Relaxed crystal structures

Rb13Fe17O32 (I-4), relaxed in r2SCAN+U:
{"group": "I-4", "cell": {"a": 11.09, "c": 16.921}, "sites": [["Fe", "2a", 0, 0, 0], ["Fe", "2c", 0, 0.5, 0.25], ["Fe", "2d", 0, 0.5, 0.75], ["Fe", "4e", 0, 0, 0.2876], ["Fe", "8g", 0.2382, 0.2133, 0.0056], ["Fe", "8g", 0.2225, -0.0172, 0.1373], ["Fe", "8g", 0.2361, 0.5033, 0.1049], ["Rb", "2b", 0, 0, 0.5], ["Rb", "8g", 0.2356, 0.2488, 0.2475], ["Rb", "8g", -0.0046, 0.276, 0.1247], ["Rb", "8g", -0.01, 0.287, 0.614], ["O", "8g", 0.1377, 0.0776, 0.0518], ["O", "8g", 0.246, 0.8373, 0.0886], ["O", "8g", 0.1223, 0.9488, 0.2207], ["O", "8g", 0.3655, 0.0331, 0.1854], ["O", "8g", 0.2427, 0.3397, 0.0756], ["O", "8g", 0.1764, 0.6066, 0.026], ["O", "8g", 0.139, 0.5125, 0.1925], ["O", "8g", 0.3828, 0.5585, 0.1434]]}

Cs13Fe17O32 (I-4), relaxed in r2SCAN+U:
{"group": "I-4", "cell": {"a": 11.356, "c": 17.339}, "sites": [["Fe", "2a", 0, 0, 0], ["Fe", "2c", 0, 0.5, 0.25], ["Fe", "2d", 0, 0.5, 0.75], ["Fe", "4e", 0, 0, 0.28], ["Fe", "8g", 0.2362, 0.2163, 0.0018], ["Fe", "8g", 0.2267, -0.0109, 0.1331], ["Fe", "8g", 0.2356, 0.4982, 0.1077], ["Cs", "2b", 0, 0, 0.5], ["Cs", "8g", 0.2434, 0.2474, 0.248], ["Cs", "8g", -0.0025, 0.2728, 0.1236], ["Cs", "8g", -0.0084, 0.2822, 0.611], ["O", "8g", 0.1423, 0.0763, 0.0461], ["O", "8g", 0.2454, 0.8451, 0.0874], ["O", "8g", 0.1257, 0.9708, 0.2144], ["O", "8g", 0.3691, 0.0245, 0.1839], ["O", "8g", 0.2412, 0.3434, 0.0676], ["O", "8g", 0.1904, 0.6117, 0.0337], ["O", "8g", 0.1333, 0.4973, 0.1899], ["O", "8g", 0.3779, 0.5383, 0.153]]}

Cs13Fe17O32 (I-4), relaxed in r2SCAN+U:
{"group": "I-4", "cell": {"a": 11.476, "c": 17.284}, "sites": [["Fe", "2a", 0, 0, 0], ["Fe", "2c", 0, 0.5, 0.25], ["Fe", "2d", 0, 0.5, 0.75], ["Fe", "4e", 0, 0, 0.2778], ["Fe", "8g", 0.2401, 0.2179, 0.0014], ["Fe", "8g", 0.2294, -0.0095, 0.1303], ["Fe", "8g", 0.2371, 0.4977, 0.11], ["Cs", "2b", 0, 0, 0.5], ["Cs", "8g", 0.2458, 0.2461, 0.2482], ["Cs", "8g", -0.0012, 0.2656, 0.1231], ["Cs", "8g", -0.0081, 0.2825, 0.6114], ["O", "8g", 0.157, 0.0803, 0.0457], ["O", "8g", 0.2481, 0.8418, 0.089], ["O", "8g", 0.127, 0.9726, 0.2133], ["O", "8g", 0.3703, 0.0272, 0.183], ["O", "8g", 0.2452, 0.3439, 0.0699], ["O", "8g", 0.1892, 0.6077, 0.0352], ["O", "8g", 0.1381, 0.495, 0.1956], ["O", "8g", 0.379, 0.5414, 0.1536]]}

K13Fe17O32 (I-4), relaxed in r2SCAN+U:
{"group": "I-4", "cell": {"a": 10.957, "c": 16.42}, "sites": [["Fe", "2a", 0, 0, 0], ["Fe", "2c", 0, 0.5, 0.25], ["Fe", "2d", 0, 0.5, 0.75], ["Fe", "4e", 0, 0, 0.2895], ["Fe", "8g", 0.2348, 0.2206, 0.0114], ["Fe", "8g", 0.224, -0.018, 0.1382], ["Fe", "8g", 0.2321, 0.5122, 0.1057], ["K", "2b", 0, 0, 0.5], ["K", "8g", 0.2389, 0.2458, 0.2471], ["K", "8g", -0.0128, 0.2666, 0.1225], ["K", "8g", -0.0103, 0.2864, 0.6178], ["O", "8g", 0.1351, 0.0801, 0.0541], ["O", "8g", 0.2566, 0.8375, 0.0869], ["O", "8g", 0.1209, 0.9377, 0.2216], ["O", "8g", 0.3641, 0.0444, 0.187], ["O", "8g", 0.2268, 0.3421, 0.0885], ["O", "8g", 0.182, 0.6073, 0.0167], ["O", "8g", 0.133, 0.5532, 0.1919], ["O", "8g", 0.3854, 0.5658, 0.1392]]}

Rb13Fe17O32 (C2), relaxed in r2SCAN+U:
{"group": "I2", "cell": {"a": 11.281, "b": 16.693, "c": 11.174, "beta": 89.7}, "sites": [["Fe", "2a", 0, 0.003, 0], ["Fe", "2b", 0.5, 0.2447, 0], ["Fe", "2b", 0.5, 0.7493, 0], ["Fe", "2a", 0, 0.2828, 0], ["Fe", "2a", 0, 0.7309, 0], ["Fe", "4c", 0.2268, 0.0095, 0.2259], ["Fe", "4c", -0.2261, -0.002, 0.2238], ["Fe", "4c", -0.0075, 0.1344, 0.2314], ["Fe", "4c", -0.2339, -0.1327, -0.0085], ["Fe", "4c", 0.5112, 0.1084, 0.2458], ["Fe", "4c", -0.2273, -0.1052, 0.506], ["Rb", "2a", 0, 0.502, 0], ["Rb", "2b", 0.5, 0.013, 0], ["Rb", "2b", 0.5, 0.5272, 0], ["Rb", "4c", 0.2473, 0.2339, 0.2088], ["Rb", "4c", -0.2425, -0.254, 0.2868], ["Rb", "4c", 0.0154, -0.1325, 0.2548], ["Rb", "4c", 0.2516, 0.6315, 0.0053], ["Rb", "4c", 0.0054, -0.6263, 0.2594], ["O", "4c", 0.0796, 0.0482, 0.1419], ["O", "4c", -0.138, -0.0478, 0.0801], ["O", "4c", 0.8485, 0.091, 0.2699], ["O", "4c", -0.2805, -0.0781, 0.8577], ["O", "4c", 0.9766, 0.2216, 0.1347], ["O", "4c", -0.1269, -0.2096, 0.9434], ["O", "4c", 0.0482, 0.1806, 0.374], ["O", "4c", -0.3696, -0.1864, 0.0481], ["O", "4c", 0.3501, 0.0801, 0.2466], ["O", "4c", -0.2029, -0.0745, 0.3467], ["O", "4c", 0.6122, 0.0194, 0.2195], ["O", "4c", -0.1911, -0.0254, 0.6198], ["O", "4c", 0.5338, 0.1825, 0.1291], ["O", "4c", -0.1271, -0.1894, 0.5336], ["O", "4c", 0.5531, 0.1611, 0.3835], ["O", "4c", -0.3778, -0.1455, 0.5298]]}

Rb13Fe17O32 (P1), relaxed in r2SCAN+U:
{"group": "P1", "cell": {"a": 11.287, "b": 11.437, "c": 11.068, "alpha": 61.21, "beta": 90.43, "gamma": 61}, "sites": [["Fe", "1a", -0.003, 0.006, -0.003], ["Fe", "1a", 0.25, 0.487, -0.2628], ["Fe", "1a", -0.2503, 0.4983, 0.2485], ["Fe", "1a", -0.2804, 0.5613, -0.2846], ["Fe", "1a", 0.2839, 0.4589, 0.2557], ["Fe", "1a", 0.2193, 0.0282, 0.2124], ["Fe", "1a", -0.228, 0.0038, -0.2279], ["Fe", "1a", -0.2246, -0.0045, 0.2267], ["Fe", "1a", 0.2243, 0.0072, -0.2222], ["Fe", "1a", -0.1388, 0.2683, 0.0967], ["Fe", "1a", -0.1327, 0.2637, -0.3687], ["Fe", "1a", -0.0959, -0.2714, 0.1305], ["Fe", "1a", 0.3694, -0.2616, 0.1378], ["Fe", "1a", 0.4009, 0.2282, 0.1092], ["Fe", "1a", 0.3845, 0.2278, -0.3715], ["Fe", "1a", -0.1164, -0.2217, 0.6139], ["Fe", "1a", 0.3309, -0.2055, 0.6015], ["Rb", "1a", 0.4861, -0.005, 0.4612], ["Rb", "1a", 0.5262, -0.0026, -0.0094], ["Rb", "1a", -0.0261, 0.0505, 0.4669], ["Rb", "1a", -0.0036, 0.4874, -0.016], ["Rb", "1a", 0.5114, 0.4673, 0.5619], ["Rb", "1a", 0.0054, 0.4902, 0.5426], ["Rb", "1a", 0.5047, 0.4825, -0.0554], ["Rb", "1a", 0.1508, 0.7437, 0.3727], ["Rb", "1a", 0.135, 0.7248, -0.1245], ["Rb", "1a", 0.6181, 0.2461, 0.3746], ["Rb", "1a", 0.1169, 0.2702, 0.3698], ["Rb", "1a", 0.6024, 0.7719, 0.8544], ["Rb", "1a", 0.6234, 0.7345, 0.3665], ["O", "1a", 0.0295, 0.0979, 0.0945], ["O", "1a", -0.1258, 0.0931, -0.1891], ["O", "1a", -0.0923, -0.0965, 0.1252], ["O", "1a", 0.1856, -0.0962, -0.0288], ["O", "1a", 0.7566, 0.1842, 0.1721], ["O", "1a", 0.0534, 0.1758, 0.6331], ["O", "1a", 0.8079, 0.8229, 0.9411], ["O", "1a", 0.3562, 0.8485, 0.2209], ["O", "1a", 0.7633, 0.4486, 0.9133], ["O", "1a", 0.8039, 0.4347, 0.6459], ["O", "1a", 0.0897, 0.5753, 0.1696], ["O", "1a", 0.3493, 0.5759, 0.2651], ["O", "1a", 0.872, 0.3548, 0.2], ["O", "1a", 0.7597, 0.3618, 0.4411], ["O", "1a", 0.8248, 0.6185, 0.2436], ["O", "1a", 0.5567, 0.6448, 0.1279], ["O", "1a", 0.2668, 0.1754, 0.1564], ["O", "1a", 0.5777, 0.1473, 0.6928], ["O", "1a", 0.8807, 0.8508, 0.4214], ["O", "1a", 0.3026, 0.8515, 0.7366], ["O", "1a", 0.5912, 0.0394, 0.2081], ["O", "1a", 0.3438, 0.0788, 0.7555], ["O", "1a", 0.8465, 0.9347, 0.6525], ["O", "1a", 0.2252, 0.961, 0.4049], ["O", "1a", 0.3836, 0.3191, 0.9162], ["O", "1a", 0.2749, 0.4227, 0.6092], ["O", "1a", 0.0613, 0.5901, 0.7334], ["O", "1a", 0.2812, 0.6501, 0.659], ["O", "1a", 0.3728, 0.3789, 0.148], ["O", "1a", 0.3458, 0.2773, 0.4408], ["O", "1a", 0.7547, 0.7206, 0.6528], ["O", "1a", 0.5238, 0.6847, 0.6249]]}

K5Fe7O13 (F23), relaxed in r2SCAN+U:
{"group": "F23", "cell": {"a": 15.399}, "sites": [["Fe", "16e", 0.0785, 0.0785, 0.0785], ["Fe", "16e", 0.5763, 0.5763, 0.5763], ["Fe", "24f", 0.2481, 0, 0], ["K", "16e", 0.3584, 0.3584, 0.3584], ["K", "24g", 0.9625, 0.25, 0.25], ["O", "4a", 0, 0, 0], ["O", "4b", 0.5, 0.5, 0.5], ["O", "48h", 0.025, 0.0992, 0.1841], ["O", "48h", 0.596, 0.5178, 0.6785]]}

Rb13Fe17O32 (I-4), relaxed in HSE06:
{"group": "I-4", "cell": {"a": 11.113, "c": 16.928}, "sites": [["Fe", "2a", 0, 0, 0], ["Fe", "2c", 0, 0.5, 0.25], ["Fe", "2d", 0, 0.5, 0.75], ["Fe", "4e", 0, 0, 0.2872], ["Fe", "8g", 0.2361, 0.2151, 0.0051], ["Fe", "8g", 0.2234, -0.016, 0.1376], ["Fe", "8g", 0.2351, 0.504, 0.105], ["Rb", "2b", 0, 0, 0.5], ["Rb", "8g", 0.237, 0.2502, 0.2472], ["Rb", "8g", -0.0049, 0.2769, 0.1231], ["Rb", "8g", -0.0111, 0.2872, 0.6131], ["O", "8g", 0.1375, 0.0775, 0.0515], ["O", "8g", 0.2457, 0.8398, 0.0886], ["O", "8g", 0.1238, 0.9536, 0.2208], ["O", "8g", 0.3665, 0.0332, 0.1851], ["O", "8g", 0.2373, 0.3417, 0.0741], ["O", "8g", 0.181, 0.6091, 0.0259], ["O", "8g", 0.1366, 0.5157, 0.1911], ["O", "8g", 0.3819, 0.5543, 0.1439]]}

K13Fe17O32 (I-4), relaxed in HSE06:
{"group": "I-4", "cell": {"a": 10.971, "c": 16.473}, "sites": [["Fe", "2a", 0, 0, 0], ["Fe", "2c", 0, 0.5, 0.25], ["Fe", "2d", 0, 0.5, 0.75], ["Fe", "4e", 0, 0, 0.289], ["Fe", "8g", 0.2332, 0.2219, 0.0108], ["Fe", "8g", 0.2247, -0.0168, 0.1384], ["Fe", "8g", 0.2313, 0.5127, 0.1057], ["K", "2b", 0, 0, 0.5], ["K", "8g", 0.2397, 0.249, 0.2462], ["K", "8g", -0.0132, 0.267, 0.1206], ["K", "8g", -0.0117, 0.2866, 0.6166], ["O", "8g", 0.135, 0.08, 0.0538], ["O", "8g", 0.2556, 0.8399, 0.0866], ["O", "8g", 0.1223, 0.9421, 0.2216], ["O", "8g", 0.3651, 0.0439, 0.1866], ["O", "8g", 0.2235, 0.3439, 0.0864], ["O", "8g", 0.1861, 0.6093, 0.017], ["O", "8g", 0.1309, 0.5531, 0.1906], ["O", "8g", 0.3842, 0.5621, 0.1402]]}

Rb13Fe17O32 (R3), relaxed in r2SCAN+U:
{"group": "R3", "cell": {"a": 11.251, "c": 29.215}, "sites": [["Fe", "3a", 0, 0, 0.005], ["Fe", "3a", 0, 0, 0.1905], ["Fe", "3a", 0, 0, 0.3162], ["Fe", "3a", 0, 0, 0.6829], ["Fe", "3a", 0, 0, 0.809], ["Fe", "9b", 0.4961, 0.0018, 0.1853], ["Fe", "9b", 0.5049, 0.007, 0.3107], ["Fe", "9b", 0.5022, -0.0002, 0.6875], ["Fe", "9b", 0.5049, -0.0013, 0.8134], ["Rb", "3a", 0, 0, 0.436], ["Rb", "9b", 0.5135, 0.0132, 0.0645], ["Rb", "9b", 0.5115, 0.0339, 0.4343], ["Rb", "9b", 0.49, -0.0265, 0.5678], ["Rb", "9b", 0.5102, 0.0252, 0.9287], ["O", "3a", 0, 0, 0.2535], ["O", "3a", 0, 0, 0.7462], ["O", "9b", 0.483, 0.0112, 0.2485], ["O", "9b", 0.5204, 0.9949, 0.7502], ["O", "9b", 0.172, 0.0025, 0.0048], ["O", "9b", 0.6884, -0.0081, -0.0081], ["O", "9b", 0.1848, 0.4986, 0.0036], ["O", "9b", 0.7017, 0.5087, 0.0004], ["O", "9b", 0.1968, -0.0019, 0.4928], ["O", "9b", 0.6895, -0.001, 0.5039], ["O", "9b", 0.1887, 0.4991, 0.4932], ["O", "9b", 0.6974, 0.505, 0.5044]]}

Rb13Fe17O32 (P1), relaxed in r2SCAN+U:
{"group": "P1", "cell": {"a": 11.736, "b": 11.664, "c": 11.615, "alpha": 57.6, "beta": 58.18, "gamma": 57.48}, "sites": [["Fe", "1a", 0.005, 0.005, 0.005], ["Fe", "1a", 0.2067, 0.1857, 0.1837], ["Fe", "1a", 0.3264, 0.3166, 0.3127], ["Fe", "1a", 0.6938, 0.6748, 0.6852], ["Fe", "1a", 0.8345, 0.7963, 0.7975], ["Fe", "1a", 0.702, 0.6826, 0.1798], ["Fe", "1a", 0.7012, 0.1733, 0.6775], ["Fe", "1a", 0.2156, 0.6747, 0.6775], ["Fe", "1a", 0.8137, 0.8135, 0.3114], ["Fe", "1a", 0.8103, 0.3015, 0.8168], ["Fe", "1a", 0.3088, 0.8157, 0.8176], ["Fe", "1a", 0.1852, 0.1905, 0.6882], ["Fe", "1a", 0.184, 0.6913, 0.1955], ["Fe", "1a", 0.6957, 0.1938, 0.1862], ["Fe", "1a", 0.3226, 0.3073, 0.8123], ["Fe", "1a", 0.3346, 0.8033, 0.3021], ["Fe", "1a", 0.8354, 0.3118, 0.3091], ["Rb", "1a", 0.4562, 0.4121, 0.4351], ["Rb", "1a", 0.5797, 0.5687, 0.5476], ["Rb", "1a", 0.5658, 0.5888, 0.0488], ["Rb", "1a", 0.5461, 0.0212, 0.6468], ["Rb", "1a", 0.0568, 0.5664, 0.5669], ["Rb", "1a", 0.9527, 0.9577, 0.388], ["Rb", "1a", 0.9566, 0.4003, 0.9489], ["Rb", "1a", 0.0575, 0.0333, 0.6095], ["Rb", "1a", 0.0451, 0.6227, 0.0388], ["Rb", "1a", 0.5986, 0.0482, 0.0409], ["Rb", "1a", 0.4269, 0.4324, 0.941], ["Rb", "1a", 0.4403, 0.9545, 0.4225], ["Rb", "1a", 0.9551, 0.4199, 0.4197], ["O", "1a", 0.289, 0.2425, 0.2356], ["O", "1a", 0.7651, 0.7021, 0.7741], ["O", "1a", 0.7151, 0.7648, 0.2719], ["O", "1a", 0.774, 0.2094, 0.7585], ["O", "1a", 0.239, 0.7335, 0.7803], ["O", "1a", 0.2483, 0.2677, 0.7365], ["O", "1a", 0.2223, 0.7421, 0.294], ["O", "1a", 0.7758, 0.2585, 0.2303], ["O", "1a", 0.1761, 0.8334, 0.0062], ["O", "1a", 0.8326, 0.0028, 0.1727], ["O", "1a", 0.0014, 0.1793, 0.8346], ["O", "1a", 0.687, 0.3079, -0.0002], ["O", "1a", 0.2925, 0.0022, 0.689], ["O", "1a", 0.0001, 0.6846, 0.2942], ["O", "1a", 0.1898, 0.3073, 0.499], ["O", "1a", 0.3142, 0.5087, 0.1895], ["O", "1a", 0.5133, 0.2018, 0.321], ["O", "1a", 0.7135, 0.8143, 0.4984], ["O", "1a", 0.7999, 0.4867, 0.6798], ["O", "1a", 0.4995, 0.7007, 0.795], ["O", "1a", 0.7092, 0.311, 0.4938], ["O", "1a", 0.3387, 0.4933, 0.6809], ["O", "1a", 0.5211, 0.672, 0.2671], ["O", "1a", 0.2676, 0.7966, 0.4937], ["O", "1a", 0.8383, 0.498, 0.1966], ["O", "1a", 0.5124, 0.1903, 0.7919], ["O", "1a", 0.7512, 0.7901, 0.9857], ["O", "1a", 0.8077, 0.9872, 0.6671], ["O", "1a", 1.0315, 0.6823, 0.7578], ["O", "1a", 0.2102, 0.3157, -0.0038], ["O", "1a", 0.3232, -0.0057, 0.2005], ["O", "1a", 0.022, 0.1935, 0.3143]]}
